Relaxed structures from a DFT study of the gas-phase silylation SnCl2 + Si2H6 → Sn(SiH3)Cl + SiH3Cl

They can include metastable forms and fragments. Learned potentials proposed many of the starting structures.

A free molecule (1 Cl, 3 H, 1 Si and 1 Sn atoms, singlet), relaxed in ωB97X-D3(BJ):
6
pbc="F F F"
Sn -1.994 -0.234 0.422
Cl -1.139 -2.41 0.788
Si 0.412 0.563 -0.211
H 1.315 0.33 0.951
H 0.9 -0.251 -1.36
H 0.506 2.002 -0.589

The products' complex (2 Cl, 6 H, 2 Si and 1 Sn atoms, singlet), relaxed in ωB97X-D3(BJ):
11
pbc="F F F"
Sn -2.054 -0.889 -0.745
Cl -0.022 -1.654 -1.773
Cl -0.535 -0.799 1.804
Si -1.245 1.591 -0.968
H -1.349 2.017 -2.394
H 0.175 1.741 -0.548
H -2.062 2.546 -0.161
Si 1.465 -1.097 1.249
H 2.208 -0.867 2.508
H 1.601 -2.492 0.8
H 1.817 -0.097 0.228
